Relaxed crystal structures

Be2Al6O11 (P-1), relaxed in r2SCAN:
{"group": "P-1", "cell": {"a": 4.793, "b": 6.104, "c": 5.975, "alpha": 107.39, "beta": 84.31, "gamma": 74.28}, "sites": [["Be", "2i", 0.7668, 0.5777, 0.1083], ["Al", "2i", 0.1432, 0.945, 0.2646], ["Al", "2i", 0.2149, 0.5778, 0.4417], ["Al", "2i", 0.4068, 0.8619, 0.81], ["O", "1a", 0, 0, 0], ["O", "2i", 0.0852, 0.6287, 0.1696], ["O", "2i", 0.1911, 0.2712, 0.3678], ["O", "2i", 0.2322, 0.8915, 0.5501], ["O", "2i", 0.3823, 0.5475, 0.7184], ["O", "2i", 0.4738, 0.1638, 0.8998]]}

Be2Al6O11 (P-1), relaxed in r2SCAN:
{"group": "P-1", "cell": {"a": 7.25, "b": 9.79, "c": 5.247, "alpha": 68.59, "beta": 113.66, "gamma": 92.49}, "sites": [["Be", "2i", 0.5871, 0.5206, 0.8814], ["Be", "2i", 0.559, 0.8269, 0.5889], ["Al", "2i", 0.3422, 0.0943, -0.0353], ["Al", "2i", 0.7151, 0.2057, -0.0366], ["Al", "2i", 0.0896, 0.2845, 0.0197], ["Al", "2i", 0.8571, 0.0659, 0.556], ["Al", "2i", 0.9263, 0.3656, 0.4436], ["Al", "2i", 0.313, 0.4388, 0.5203], ["O", "2i", 0.2381, 0.0948, 0.2388], ["O", "2i", 0.5866, 0.1568, 0.2527], ["O", "2i", 0.9301, 0.2578, 0.2315], ["O", "2i", 0.3154, 0.3427, 0.2692], ["O", "2i", 0.6631, 0.4565, 0.2321], ["O", "2i", 0.0459, 0.5311, 0.282], ["O", "2i", 0.4055, 0.6019, 0.2593], ["O", "2i", 0.7894, 0.713, 0.2585], ["O", "2i", 0.1292, 0.7934, 0.2615], ["O", "2i", 0.4814, 0.8928, 0.2257], ["O", "2i", 0.8594, 0.9981, 0.2527]]}

Be2Al6O11 (P21), relaxed in r2SCAN:
{"group": "P2_1", "cell": {"a": 5.489, "b": 4.498, "c": 26.071, "beta": 88.17}, "sites": [["Be", "2a", 0.2414, 0.42, 0.0565], ["Be", "2a", 0.7312, 0.553, 0.1231], ["Be", "2a", 0.2136, 0.0532, 0.2362], ["Be", "2a", 0.7083, 0.9214, 0.3027], ["Al", "2a", 0.2513, -0.0192, -0.0083], ["Al", "2a", 0.9863, -0.0134, 0.0898], ["Al", "2a", 0.4863, -0.0135, 0.0898], ["Al", "2a", 0.2236, 0.4919, 0.1713], ["Al", "2a", 0.7218, -0.0074, 0.1879], ["Al", "2a", 0.96, 0.4862, 0.2696], ["Al", "2a", 0.4595, 0.4858, 0.269], ["Al", "2a", 0.2063, -0.0194, 0.3521], ["Al", "2a", 0.681, 0.48, 0.3669], ["Al", "2a", 0.8832, -0.0182, 0.4458], ["Al", "2a", 0.1795, 0.4269, 0.4201], ["Al", "2a", 0.6567, 0.5329, 0.4928], ["O", "2a", 1.0111, 0.2435, 0.0312], ["O", "2a", 0.4794, 0.2434, 0.0312], ["O", "2a", 0.2413, 0.7735, 0.0574], ["O", "2a", 0.7399, 0.7282, 0.0657], ["O", "2a", 0.2327, 0.2448, 0.1138], ["O", "2a", 0.7314, 0.1995, 0.1222], ["O", "2a", 0.9616, 0.7297, 0.1484], ["O", "2a", 0.4933, 0.7295, 0.1484], ["O", "2a", 0.9839, 0.2302, 0.2106], ["O", "2a", 0.4521, 0.2296, 0.2107], ["O", "2a", 0.2146, 0.6996, 0.2371], ["O", "2a", 0.714, 0.7458, 0.2456], ["O", "2a", 0.2041, 0.2266, 0.2932], ["O", "2a", 0.7042, 0.2743, 0.3012], ["O", "2a", 0.9367, 0.7417, 0.3288], ["O", "2a", 0.4696, 0.7473, 0.3284], ["O", "2a", 0.9323, 0.2343, 0.3904], ["O", "2a", 0.4115, 0.2598, 0.3851], ["O", "2a", 0.1642, 0.8037, 0.4199], ["O", "2a", 0.6922, 0.6753, 0.4297], ["O", "2a", 0.1046, 0.2482, 0.4811], ["O", "2a", 0.6255, 0.1569, 0.4828]]}

Be2Al6O11 (P21), relaxed in r2SCAN:
{"group": "P2_1", "cell": {"a": 7.038, "b": 9.451, "c": 37.873, "beta": 93.63}, "sites": [["Be", "2a", 0.8845, 0.0882, 0.0288], ["Be", "2a", 0.5204, 0.0881, 0.1198], ["Be", "2a", 0.1566, 0.088, 0.2107], ["Be", "2a", 0.7946, 0.0778, 0.3043], ["Be", "2a", 0.3441, 0.0941, 0.6666], ["Be", "2a", 0.9779, 0.0889, 0.7562], ["Be", "2a", 0.613, 0.0882, 0.8472], ["Be", "2a", 0.2488, 0.0882, 0.938], ["Be", "2a", 0.2514, 0.9033, 0.0621], ["Be", "2a", 0.8872, 0.9036, 0.153], ["Be", "2a", 0.5239, 0.9029, 0.2443], ["Be", "2a", 0.1537, 0.8982, 0.3347], ["Be", "2a", 0.7155, 0.9069, 0.7007], ["Be", "2a", 0.3451, 0.9026, 0.7897], ["Be", "2a", 0.98, 0.9031, 0.8803], ["Be", "2a", 0.6156, 0.9032, 0.9712], ["Al", "2a", 0.6286, -0.0048, 0.404], ["Al", "2a", 0.9061, -0.0043, 0.4592], ["Al", "2a", 0.5921, 0.0015, 0.5389], ["Al", "2a", 0.8956, 0.0013, 0.5909], ["Al", "2a", 0.7499, 0.4958, 0], ["Al", "2a", 0.0678, 0.4957, 0.0454], ["Al", "2a", 0.3856, 0.4958, 0.0908], ["Al", "2a", 0.7035, 0.4957, 0.1362], ["Al", "2a", 0.0209, 0.4958, 0.1817], ["Al", "2a", 0.3389, 0.4952, 0.2267], ["Al", "2a", 0.6579, 0.4987, 0.2719], ["Al", "2a", 0.9699, 0.5014, 0.3195], ["Al", "2a", 0.3038, 0.5026, 0.3596], ["Al", "2a", 0.6303, 0.4993, 0.4069], ["Al", "2a", 0.9013, 0.4977, 0.462], ["Al", "2a", 0.592, 0.4959, 0.5412], ["Al", "2a", 0.8786, 0.4908, 0.5946], ["Al", "2a", 0.5137, 0.4881, 0.6783], ["Al", "2a", 0.8389, 0.4947, 0.7272], ["Al", "2a", 0.16, 0.495, 0.7722], ["Al", "2a", 0.478, 0.4958, 0.8181], ["Al", "2a", 0.796, 0.4956, 0.8636], ["Al", "2a", 0.1141, 0.4958, 0.9091], ["Al", "2a", 0.432, 0.4957, 0.9545], ["Al", "2a", 0.2251, 0.2232, 0.0686], ["Al", "2a", 0.8607, 0.2231, 0.1595], ["Al", "2a", 0.4979, 0.2217, 0.2506], ["Al", "2a", 0.1293, 0.2182, 0.3358], ["Al", "2a", 0.4227, 0.235, 0.3921], ["Al", "2a", 0.1079, 0.2465, 0.4723], ["Al", "2a", 0.3922, 0.2479, 0.5283], ["Al", "2a", 0.0884, 0.2524, 0.6156], ["Al", "2a", 0.6828, 0.2272, 0.7061], ["Al", "2a", 0.3175, 0.2241, 0.7961], ["Al", "2a", 0.9536, 0.2233, 0.8868], ["Al", "2a", 0.5893, 0.2233, 0.9777], ["Al", "2a", 0.9108, 0.7683, 0.0223], ["Al", "2a", 0.5467, 0.7684, 0.1132], ["Al", "2a", 0.1826, 0.7684, 0.204], ["Al", "2a", 0.8164, 0.7735, 0.2949], ["Al", "2a", 0.4306, 0.7565, 0.3867], ["Al", "2a", 0.1074, 0.7491, 0.4719], ["Al", "2a", 0.3924, 0.7453, 0.5272], ["Al", "2a", 0.0799, 0.7428, 0.609], ["Al", "2a", 0.3634, 0.7678, 0.6632], ["Al", "2a", 0.0067, 0.7667, 0.7502], ["Al", "2a", 0.6395, 0.7681, 0.8406], ["Al", "2a", 0.2751, 0.7682, 0.9314], ["O", "2a", 0.0136, 0.086, -0.0033], ["O", "2a", 0.3147, 0.0623, 0.0463], ["O", "2a", 0.6494, 0.086, 0.0876], ["O", "2a", 0.9508, 0.0624, 0.1372], ["O", "2a", 0.2853, 0.0861, 0.1785], ["O", "2a", 0.5873, 0.0622, 0.2284], ["O", "2a", 0.9226, 0.0869, 0.2705], ["O", "2a", 0.2243, 0.0592, 0.3185], ["O", "2a", 0.5363, 0.0977, 0.3641], ["O", "2a", 0.8662, 0.0757, 0.4119], ["O", "2a", 0.1652, 0.0744, 0.4527], ["O", "2a", 0.4977, 0.095, 0.4993], ["O", "2a", 0.8382, 0.0709, 0.5456], ["O", "2a", 0.1333, 0.0784, 0.589], ["O", "2a", 0.4676, 0.0843, 0.6339], ["O", "2a", 0.7723, 0.0605, 0.6844], ["O", "2a", 0.1059, 0.0868, 0.7238], ["O", "2a", 0.4079, 0.0618, 0.7741], ["O", "2a", 0.7425, 0.0856, 0.8151], ["O", "2a", 0.0434, 0.0621, 0.8646], ["O", "2a", 0.3779, 0.086, 0.9058], ["O", "2a", 0.679, 0.0622, 0.9554], ["O", "2a", 0.1713, 0.3326, 0.0235], ["O", "2a", 0.4693, 0.3326, 0.0661], ["O", "2a", 0.807, 0.3325, 0.1144], ["O", "2a", 0.1047, 0.3324, 0.157], ["O", "2a", 0.4425, 0.3322, 0.2052], ["O", "2a", 0.7399, 0.3326, 0.2479], ["O", "2a", 0.0778, 0.3343, 0.2962], ["O", "2a", 0.3733, 0.3286, 0.3398], ["O", "2a", 0.6809, 0.3282, 0.3848], ["O", "2a", 0.0097, 0.3436, 0.4318], ["O", "2a", 0.3504, 0.3257, 0.4781], ["O", "2a", 0.6478, 0.3235, 0.5206], ["O", "2a", 0.985, 0.3424, 0.5675], ["O", "2a", 0.3241, 0.3256, 0.6127], ["O", "2a", 0.6328, 0.3274, 0.66], ["O", "2a", 0.9261, 0.3309, 0.7034], ["O", "2a", 0.2636, 0.3306, 0.7518], ["O", "2a", 0.5623, 0.3331, 0.7935], ["O", "2a", 0.8998, 0.3326, 0.8418], ["O", "2a", 0.1977, 0.3328, 0.8843], ["O", "2a", 0.5356, 0.3326, 0.9326], ["O", "2a", 0.8336, 0.3326, 0.9752], ["O", "2a", 0.5135, 0.4055, -0.0034], ["O", "2a", 0.8146, 0.4293, 0.0463], ["O", "2a", 0.1492, 0.4054, 0.0875], ["O", "2a", 0.4503, 0.4292, 0.1371], ["O", "2a", 0.7849, 0.405, 0.1784], ["O", "2a", 0.0856, 0.4288, 0.2282], ["O", "2a", 0.4212, 0.4046, 0.2692], ["O", "2a", 0.7194, 0.4333, 0.3181], ["O", "2a", 0.056, 0.4131, 0.3631], ["O", "2a", 0.3605, 0.4159, 0.4071], ["O", "2a", 0.6619, 0.4195, 0.4531], ["O", "2a", -0.0011, 0.3999, 0.5002], ["O", "2a", 0.3368, 0.4222, 0.546], ["O", "2a", 0.6316, 0.4216, 0.589], ["O", "2a", 0.9608, 0.3985, 0.6328], ["O", "2a", 0.2749, 0.4287, 0.6851], ["O", "2a", 0.6053, 0.4054, 0.7238], ["O", "2a", 0.907, 0.4297, 0.7736], ["O", "2a", 0.2416, 0.4065, 0.8149], ["O", "2a", 0.5429, 0.4294, 0.8645], ["O", "2a", 0.8777, 0.4056, 0.9057], ["O", "2a", 0.1788, 0.4293, 0.9554], ["O", "2a", 0.6715, 0.1589, 0.0235], ["O", "2a", 0.9695, 0.1589, 0.0661], ["O", "2a", 0.3073, 0.1589, 0.1144], ["O", "2a", 0.6053, 0.1589, 0.1571], ["O", "2a", 0.9427, 0.1589, 0.2057], ["O", "2a", 0.2416, 0.1594, 0.2481], ["O", "2a", 0.5798, 0.1595, 0.2973], ["O", "2a", 0.8771, 0.1824, 0.3409], ["O", "2a", 0.1752, 0.1689, 0.3843], ["O", "2a", 0.5165, 0.1506, 0.4323], ["O", "2a", 0.8522, 0.1704, 0.4793], ["O", "2a", 0.1509, 0.1708, 0.5202], ["O", "2a", 0.4866, 0.146, 0.5672], ["O", "2a", 0.7991, 0.1484, 0.6148], ["O", "2a", 0.1359, 0.1626, 0.6602], ["O", "2a", 0.4309, 0.1589, 0.7036], ["O", "2a", 0.7643, 0.1585, 0.7514], ["O", "2a", 0.0623, 0.1584, 0.7936], ["O", "2a", 0.4, 0.1591, 0.8418], ["O", "2a", 0.6981, 0.1589, 0.8844], ["O", "2a", 0.0357, 0.1589, 0.9326], ["O", "2a", 0.3337, 0.1589, 0.9753]]}

Be2B6O11 (P-1), relaxed in r2SCAN:
{"group": "P-1", "cell": {"a": 7.15, "b": 7.145, "c": 27.939, "alpha": 69.24, "beta": 69.09, "gamma": 107.97}, "sites": [["Be", "2i", 0.4066, 0.1789, 0.378], ["Be", "2i", 0.4034, 0.1771, 0.6523], ["Be", "2i", 0.8203, 0.226, 0.1541], ["Be", "2i", 0.8227, 0.2268, 0.4269], ["Be", "2i", 0.8192, 0.2237, 0.7013], ["Be", "2i", 0.7818, 0.597, 0.2147], ["Be", "2i", 0.7732, 0.5944, 0.489], ["Be", "2i", 0.7728, 0.5979, 0.7628], ["B", "2i", 0.4057, 0.1753, 0.0169], ["B", "2i", 0.4015, 0.1801, 0.1942], ["B", "2i", 0.4089, 0.177, 0.2868], ["B", "2i", 0.4039, 0.1873, 0.4688], ["B", "2i", 0.4067, 0.1759, 0.5608], ["B", "2i", 0.4009, 0.1868, 0.7429], ["B", "2i", 0.4102, 0.1822, 0.8332], ["B", "2i", 0.4089, 0.1775, 0.9239], ["B", "2i", 0.8232, 0.2376, 0.0614], ["B", "2i", 0.8166, 0.2193, 0.2459], ["B", "2i", 0.8256, 0.2313, 0.3352], ["B", "2i", 0.8134, 0.216, 0.5201], ["B", "2i", 0.823, 0.2297, 0.6092], ["B", "2i", 0.8035, 0.2053, 0.795], ["B", "2i", 0.8055, 0.2077, 0.8848], ["B", "2i", 0.8228, 0.2221, 0.9731], ["B", "2i", 0.7627, 0.5895, 0.1257], ["B", "2i", 0.7868, 0.5971, 0.3052], ["B", "2i", 0.7701, 0.5935, 0.3982], ["B", "2i", 0.7823, 0.5957, 0.5794], ["B", "2i", 0.7668, 0.5916, 0.6725], ["B", "2i", 0.7818, 0.6077, 0.8534], ["B", "2i", 0.7798, 0.5986, 0.9421], ["B", "2i", 0.77, 0.5858, 0.0351], ["O", "2i", 0.3292, 0.0387, 0.9886], ["O", "2i", 0.3304, 0.0271, 0.0747], ["O", "2i", 0.3403, 0.0302, 0.1752], ["O", "2i", 0.3338, 0.0545, 0.2594], ["O", "2i", 0.3328, 0.0239, 0.35], ["O", "2i", 0.332, 0.0353, 0.447], ["O", "2i", 0.3303, 0.0522, 0.5331], ["O", "2i", 0.3293, 0.0221, 0.6241], ["O", "2i", 0.3268, 0.0323, 0.722], ["O", "2i", 0.3274, 0.0518, 0.8079], ["O", "2i", 0.331, 0.0307, 0.9002], ["O", "2i", 0.9614, 0.2741, 0.9998], ["O", "2i", 0.9722, 0.299, 0.0841], ["O", "2i", 0.9706, 0.3073, 0.1814], ["O", "2i", 0.9499, 0.2778, 0.2736], ["O", "2i", 0.9793, 0.3083, 0.3563], ["O", "2i", 0.966, 0.2973, 0.4566], ["O", "2i", 0.9476, 0.2772, 0.5477], ["O", "2i", 0.9762, 0.3069, 0.6305], ["O", "2i", 0.9638, 0.2996, 0.7302], ["O", "2i", 0.9402, 0.2742, 0.8231], ["O", "2i", 0.9686, 0.2997, 0.9094], ["O", "2i", 0.7024, 0.6715, 0.0783], ["O", "2i", 0.7011, 0.6734, 0.1657], ["O", "2i", 0.7071, 0.6697, 0.2634], ["O", "2i", 0.723, 0.6702, 0.3496], ["O", "2i", 0.6921, 0.6692, 0.4407], ["O", "2i", 0.7019, 0.6668, 0.5381], ["O", "2i", 0.7197, 0.6682, 0.6239], ["O", "2i", 0.6889, 0.6673, 0.715], ["O", "2i", 0.7019, 0.669, 0.8125], ["O", "2i", 0.7209, 0.6554, 0.8993], ["O", "2i", 0.6968, 0.6638, 0.99], ["O", "2i", 0.6681, 0.3246, 0.9786], ["O", "2i", 0.7017, 0.3561, 0.061], ["O", "2i", 0.6615, 0.344, 0.1569], ["O", "2i", 0.6654, 0.32, 0.2505], ["O", "2i", 0.6835, 0.344, 0.3378], ["O", "2i", 0.6569, 0.3385, 0.432], ["O", "2i", 0.6616, 0.3173, 0.5248], ["O", "2i", 0.6808, 0.3428, 0.612], ["O", "2i", 0.6528, 0.3362, 0.7064], ["O", "2i", 0.6581, 0.321, 0.7989], ["O", "2i", 0.6594, 0.3238, 0.8886]]}

Be2B6O11 (P-1), relaxed in r2SCAN:
{"group": "P-1", "cell": {"a": 7.153, "b": 7.139, "c": 55.827, "alpha": 69.2, "beta": 69.19, "gamma": 108}, "sites": [["Be", "2i", 0.4085, 0.1834, 0.2332], ["Be", "2i", 0.4076, 0.1811, 0.3703], ["Be", "2i", 0.4059, 0.1784, 0.5075], ["Be", "2i", 0.4041, 0.1756, 0.6447], ["Be", "2i", 0.4023, 0.1736, 0.7817], ["Be", "2i", 0.8252, 0.2316, 0.2575], ["Be", "2i", 0.8232, 0.2285, 0.3948], ["Be", "2i", 0.8214, 0.2258, 0.532], ["Be", "2i", 0.8196, 0.2231, 0.6692], ["Be", "2i", 0.8189, 0.2207, 0.8064], ["Be", "2i", 0.7845, 0.603, 0.1514], ["Be", "2i", 0.7757, 0.5985, 0.2887], ["Be", "2i", 0.7741, 0.5961, 0.4258], ["Be", "2i", 0.7723, 0.5933, 0.563], ["Be", "2i", 0.7704, 0.5904, 0.7003], ["Be", "2i", 0.7681, 0.5911, 0.8377], ["B", "2i", 0.3993, 0.1692, 0.0072], ["B", "2i", 0.4024, 0.174, 0.0531], ["B", "2i", 0.3988, 0.1789, 0.1417], ["B", "2i", 0.4086, 0.181, 0.1877], ["B", "2i", 0.4063, 0.1913, 0.2786], ["B", "2i", 0.4096, 0.1794, 0.3247], ["B", "2i", 0.4048, 0.1888, 0.4158], ["B", "2i", 0.4079, 0.1768, 0.4618], ["B", "2i", 0.403, 0.186, 0.553], ["B", "2i", 0.4061, 0.174, 0.599], ["B", "2i", 0.401, 0.1832, 0.6902], ["B", "2i", 0.4039, 0.1711, 0.7363], ["B", "2i", 0.3999, 0.1808, 0.8268], ["B", "2i", 0.4055, 0.1754, 0.8733], ["B", "2i", 0.3974, 0.1671, 0.9195], ["B", "2i", 0.8148, 0.217, 0.0327], ["B", "2i", 0.8199, 0.2371, 0.0766], ["B", "2i", 0.8218, 0.2284, 0.1215], ["B", "2i", 0.8135, 0.2227, 0.1672], ["B", "2i", 0.8282, 0.2372, 0.2114], ["B", "2i", 0.816, 0.2199, 0.3043], ["B", "2i", 0.8263, 0.2337, 0.3488], ["B", "2i", 0.8142, 0.2171, 0.4415], ["B", "2i", 0.8245, 0.2309, 0.486], ["B", "2i", 0.8124, 0.2144, 0.5787], ["B", "2i", 0.8227, 0.2282, 0.6232], ["B", "2i", 0.8108, 0.2119, 0.7158], ["B", "2i", 0.8215, 0.2258, 0.7603], ["B", "2i", 0.8028, 0.2036, 0.8533], ["B", "2i", 0.8048, 0.205, 0.8983], ["B", "2i", 0.8211, 0.2307, 0.9418], ["B", "2i", 0.8119, 0.2079, 0.9872], ["B", "2i", 0.772, 0.5822, 0.0611], ["B", "2i", 0.7728, 0.6006, 0.1062], ["B", "2i", 0.7893, 0.6026, 0.1967], ["B", "2i", 0.7721, 0.5977, 0.2433], ["B", "2i", 0.7858, 0.6, 0.3339], ["B", "2i", 0.7704, 0.5953, 0.3805], ["B", "2i", 0.784, 0.5974, 0.4711], ["B", "2i", 0.7686, 0.5926, 0.5176], ["B", "2i", 0.7822, 0.5946, 0.6083], ["B", "2i", 0.7668, 0.5898, 0.6549], ["B", "2i", 0.7805, 0.5918, 0.7455], ["B", "2i", 0.7651, 0.5873, 0.7921], ["B", "2i", 0.761, 0.5875, 0.8847], ["B", "2i", 0.7653, 0.5734, 0.9274], ["B", "2i", 0.7687, 0.5887, 0.9726], ["B", "2i", 0.7778, 0.5949, 0.0182], ["O", "2i", 0.3277, 0.0402, 0.0395], ["O", "2i", 0.3297, 0.0296, 0.0822], ["O", "2i", 0.338, 0.0316, 0.1322], ["O", "2i", 0.3328, 0.0573, 0.1742], ["O", "2i", 0.3334, 0.0277, 0.2193], ["O", "2i", 0.3343, 0.0396, 0.2677], ["O", "2i", 0.3331, 0.056, 0.3108], ["O", "2i", 0.3328, 0.0255, 0.3563], ["O", "2i", 0.3331, 0.0371, 0.4048], ["O", "2i", 0.3316, 0.0534, 0.4479], ["O", "2i", 0.3311, 0.0228, 0.4935], ["O", "2i", 0.3314, 0.0343, 0.542], ["O", "2i", 0.3298, 0.0506, 0.5851], ["O", "2i", 0.3292, 0.02, 0.6307], ["O", "2i", 0.3295, 0.0316, 0.6792], ["O", "2i", 0.3276, 0.0476, 0.7224], ["O", "2i", 0.3264, 0.0169, 0.768], ["O", "2i", 0.3279, 0.0281, 0.8163], ["O", "2i", 0.3235, 0.0339, 0.86], ["O", "2i", 0.3252, 0.029, 0.9053], ["O", "2i", 0.3172, 0.0182, 0.9488], ["O", "2i", 0.3306, 0.027, 0.9971], ["O", "2i", 0.9759, 0.3062, 0.0438], ["O", "2i", 0.9582, 0.2839, 0.0907], ["O", "2i", 0.9624, 0.3023, 0.1342], ["O", "2i", 0.9524, 0.2841, 0.1804], ["O", "2i", 0.9815, 0.3139, 0.2221], ["O", "2i", 0.9681, 0.301, 0.2725], ["O", "2i", 0.9506, 0.281, 0.3181], ["O", "2i", 0.9796, 0.3105, 0.3595], ["O", "2i", 0.9663, 0.2983, 0.4098], ["O", "2i", 0.9488, 0.2782, 0.4553], ["O", "2i", 0.9778, 0.3077, 0.4967], ["O", "2i", 0.9645, 0.2956, 0.547], ["O", "2i", 0.947, 0.2755, 0.5925], ["O", "2i", 0.976, 0.3051, 0.6339], ["O", "2i", 0.9628, 0.2931, 0.6841], ["O", "2i", 0.9456, 0.2737, 0.7296], ["O", "2i", 0.9747, 0.3037, 0.7709], ["O", "2i", 0.9631, 0.2975, 0.8207], ["O", "2i", 0.9396, 0.2756, 0.8668], ["O", "2i", 0.9713, 0.2952, 0.9096], ["O", "2i", 0.9612, 0.2851, 0.9552], ["O", "2i", 0.958, 0.2927, 1], ["O", "2i", 0.7167, 0.6559, 0.0392], ["O", "2i", 0.7052, 0.6704, 0.0838], ["O", "2i", 0.6999, 0.6743, 0.1277], ["O", "2i", 0.7102, 0.6783, 0.1756], ["O", "2i", 0.7248, 0.6747, 0.219], ["O", "2i", 0.6947, 0.6738, 0.2645], ["O", "2i", 0.705, 0.6711, 0.3132], ["O", "2i", 0.7233, 0.6724, 0.3561], ["O", "2i", 0.6929, 0.6711, 0.4017], ["O", "2i", 0.7032, 0.6684, 0.4504], ["O", "2i", 0.7215, 0.6697, 0.4933], ["O", "2i", 0.6911, 0.6684, 0.5389], ["O", "2i", 0.7014, 0.6657, 0.5876], ["O", "2i", 0.7197, 0.667, 0.6305], ["O", "2i", 0.6893, 0.6656, 0.6761], ["O", "2i", 0.6997, 0.6629, 0.7248], ["O", "2i", 0.7182, 0.6639, 0.7678], ["O", "2i", 0.6888, 0.6638, 0.8132], ["O", "2i", 0.6966, 0.6634, 0.8623], ["O", "2i", 0.7122, 0.6509, 0.9056], ["O", "2i", 0.7, 0.6617, 0.9502], ["O", "2i", 0.7059, 0.6665, 0.9948], ["O", "2i", 0.6693, 0.332, 0.0333], ["O", "2i", 0.6949, 0.3468, 0.0772], ["O", "2i", 0.6709, 0.3383, 0.1234], ["O", "2i", 0.6648, 0.3239, 0.1697], ["O", "2i", 0.685, 0.3488, 0.213], ["O", "2i", 0.6589, 0.3425, 0.2602], ["O", "2i", 0.6643, 0.3212, 0.3066], ["O", "2i", 0.6847, 0.3471, 0.3501], ["O", "2i", 0.6575, 0.3402, 0.3974], ["O", "2i", 0.6627, 0.3186, 0.4438], ["O", "2i", 0.6829, 0.3444, 0.4873], ["O", "2i", 0.6557, 0.3375, 0.5346], ["O", "2i", 0.6609, 0.3159, 0.581], ["O", "2i", 0.6811, 0.3416, 0.6245], ["O", "2i", 0.6537, 0.3346, 0.6718], ["O", "2i", 0.6587, 0.3128, 0.7183], ["O", "2i", 0.6792, 0.3388, 0.7617], ["O", "2i", 0.6498, 0.3306, 0.8091], ["O", "2i", 0.6536, 0.315, 0.8551], ["O", "2i", 0.6587, 0.3233, 0.8998], ["O", "2i", 0.6948, 0.3405, 0.9427], ["O", "2i", 0.6624, 0.3313, 0.9891]]}
